Relaxed structures from a DFT study of a single Rh adatom on Rh(111) under 3% of biaxial compression

They can include metastable forms and reference structures, such as a clean host or a free molecule. Learned potentials proposed many of the starting structures, and made any amorphous part.

A clean slab (Rh64, net moment 0.3 μB), relaxed in r2SCAN+rVV10 with the first 32 atoms held:
64
Lattice="10.3932 0 0 5.1966 9.0008 0 0 0 22.1" pbc="T T F"
Rh 1.299 0.75 2
Rh 3.897 0.75 2
Rh 6.496 0.75 2
Rh 9.094 0.75 2
Rh 2.598 3 2
Rh 5.197 3 2
Rh 7.795 3 2
Rh 10.393 3 2
Rh 3.897 5.25 2
Rh 6.496 5.25 2
Rh 9.094 5.25 2
Rh 11.692 5.25 2
Rh 5.197 7.501 2
Rh 7.795 7.501 2
Rh 10.393 7.501 2
Rh 12.992 7.501 2
Rh 2.598 1.5 4.187
Rh 5.197 1.5 4.187
Rh 7.795 1.5 4.187
Rh 10.393 1.5 4.187
Rh 3.897 3.75 4.187
Rh 6.496 3.75 4.187
Rh 9.094 3.75 4.187
Rh 11.692 3.75 4.187
Rh 5.197 6.001 4.187
Rh 7.795 6.001 4.187
Rh 10.393 6.001 4.187
Rh 12.992 6.001 4.187
Rh 6.496 8.251 4.187
Rh 9.094 8.251 4.187
Rh 11.692 8.251 4.187
Rh 14.291 8.251 4.187
Rh 0 0 6.382
Rh 2.598 0 6.382
Rh 5.197 0 6.382
Rh 7.795 0 6.382
Rh 1.299 2.25 6.382
Rh 3.897 2.25 6.382
Rh 6.496 2.25 6.382
Rh 9.094 2.25 6.382
Rh 2.598 4.5 6.382
Rh 5.197 4.5 6.382
Rh 7.795 4.5 6.382
Rh 10.393 4.5 6.382
Rh 3.898 6.751 6.382
Rh 6.496 6.751 6.382
Rh 9.094 6.751 6.382
Rh 11.692 6.751 6.382
Rh 1.299 0.75 8.582
Rh 3.897 0.75 8.582
Rh 6.496 0.75 8.582
Rh 9.094 0.75 8.582
Rh 2.598 3 8.582
Rh 5.197 3 8.582
Rh 7.795 3 8.582
Rh 10.393 3 8.582
Rh 3.897 5.25 8.582
Rh 6.496 5.25 8.582
Rh 9.094 5.25 8.582
Rh 11.692 5.25 8.582
Rh 5.197 7.501 8.582
Rh 7.795 7.501 8.582
Rh 10.393 7.501 8.582
Rh 12.992 7.501 8.582

A clean slab (Rh64), relaxed in PBEsol with the first 32 atoms held:
64
Lattice="10.3713 0 0 5.1856 8.9818 0 0 0 22.0534" pbc="T T F"
Rh 1.296 0.749 1.996
Rh 3.889 0.749 1.996
Rh 6.482 0.749 1.996
Rh 9.075 0.749 1.996
Rh 2.593 2.994 1.996
Rh 5.186 2.994 1.996
Rh 7.779 2.994 1.996
Rh 10.371 2.994 1.996
Rh 3.889 5.239 1.996
Rh 6.482 5.239 1.996
Rh 9.075 5.239 1.996
Rh 11.668 5.239 1.996
Rh 5.186 7.485 1.996
Rh 7.779 7.485 1.996
Rh 10.371 7.485 1.996
Rh 12.964 7.485 1.996
Rh 2.593 1.497 4.178
Rh 5.186 1.497 4.178
Rh 7.779 1.497 4.178
Rh 10.371 1.497 4.178
Rh 3.889 3.743 4.178
Rh 6.482 3.743 4.178
Rh 9.075 3.743 4.178
Rh 11.668 3.743 4.178
Rh 5.186 5.988 4.178
Rh 7.779 5.988 4.178
Rh 10.371 5.988 4.178
Rh 12.964 5.988 4.178
Rh 6.482 8.233 4.178
Rh 9.075 8.233 4.178
Rh 11.668 8.233 4.178
Rh 14.261 8.233 4.178
Rh 0 0 6.372
Rh 2.593 0 6.372
Rh 5.186 0 6.372
Rh 7.779 0 6.372
Rh 1.296 2.246 6.372
Rh 3.889 2.246 6.372
Rh 6.482 2.246 6.372
Rh 9.075 2.246 6.372
Rh 2.593 4.491 6.372
Rh 5.186 4.491 6.372
Rh 7.779 4.491 6.372
Rh 10.371 4.491 6.372
Rh 3.889 6.736 6.372
Rh 6.482 6.736 6.372
Rh 9.075 6.736 6.372
Rh 11.668 6.736 6.372
Rh 1.296 0.749 8.561
Rh 3.889 0.749 8.561
Rh 6.482 0.749 8.561
Rh 9.075 0.749 8.561
Rh 2.593 2.994 8.561
Rh 5.186 2.994 8.561
Rh 7.779 2.994 8.561
Rh 10.371 2.994 8.561
Rh 3.889 5.239 8.561
Rh 6.482 5.239 8.561
Rh 9.075 5.239 8.561
Rh 11.668 5.239 8.561
Rh 5.186 7.485 8.561
Rh 7.779 7.485 8.561
Rh 10.371 7.485 8.561
Rh 12.964 7.485 8.561

A clean slab (Rh64), relaxed in RPBE with the first 32 atoms held:
64
Lattice="10.5732 0 0 5.2866 9.1567 0 0 0 22.4828" pbc="T T F"
Rh 1.322 0.763 2.035
Rh 3.965 0.763 2.035
Rh 6.608 0.763 2.035
Rh 9.252 0.763 2.035
Rh 2.643 3.052 2.035
Rh 5.287 3.052 2.035
Rh 7.93 3.052 2.035
Rh 10.573 3.052 2.035
Rh 3.965 5.341 2.035
Rh 6.608 5.341 2.035
Rh 9.252 5.341 2.035
Rh 11.895 5.341 2.035
Rh 5.287 7.631 2.035
Rh 7.93 7.631 2.035
Rh 10.573 7.631 2.035
Rh 13.216 7.631 2.035
Rh 2.643 1.526 4.26
Rh 5.287 1.526 4.26
Rh 7.93 1.526 4.26
Rh 10.573 1.526 4.26
Rh 3.965 3.815 4.26
Rh 6.608 3.815 4.26
Rh 9.252 3.815 4.26
Rh 11.895 3.815 4.26
Rh 5.287 6.104 4.26
Rh 7.93 6.104 4.26
Rh 10.573 6.104 4.26
Rh 13.216 6.104 4.26
Rh 6.608 8.394 4.26
Rh 9.252 8.394 4.26
Rh 11.895 8.394 4.26
Rh 14.538 8.394 4.26
Rh 0 0 6.49
Rh 2.643 0 6.49
Rh 5.287 0 6.49
Rh 7.93 0 6.49
Rh 1.322 2.289 6.49
Rh 3.965 2.289 6.49
Rh 6.608 2.289 6.49
Rh 9.252 2.289 6.49
Rh 2.643 4.578 6.49
Rh 5.287 4.578 6.49
Rh 7.93 4.578 6.49
Rh 10.573 4.578 6.49
Rh 3.965 6.867 6.49
Rh 6.608 6.867 6.49
Rh 9.252 6.867 6.49
Rh 11.895 6.867 6.49
Rh 1.322 0.763 8.722
Rh 3.965 0.763 8.722
Rh 6.608 0.763 8.722
Rh 9.252 0.763 8.722
Rh 2.643 3.052 8.722
Rh 5.287 3.052 8.722
Rh 7.93 3.052 8.722
Rh 10.573 3.052 8.722
Rh 3.965 5.341 8.722
Rh 6.608 5.341 8.722
Rh 9.252 5.341 8.722
Rh 11.895 5.341 8.722
Rh 5.287 7.631 8.722
Rh 7.93 7.631 8.722
Rh 10.573 7.631 8.722
Rh 13.216 7.631 8.722
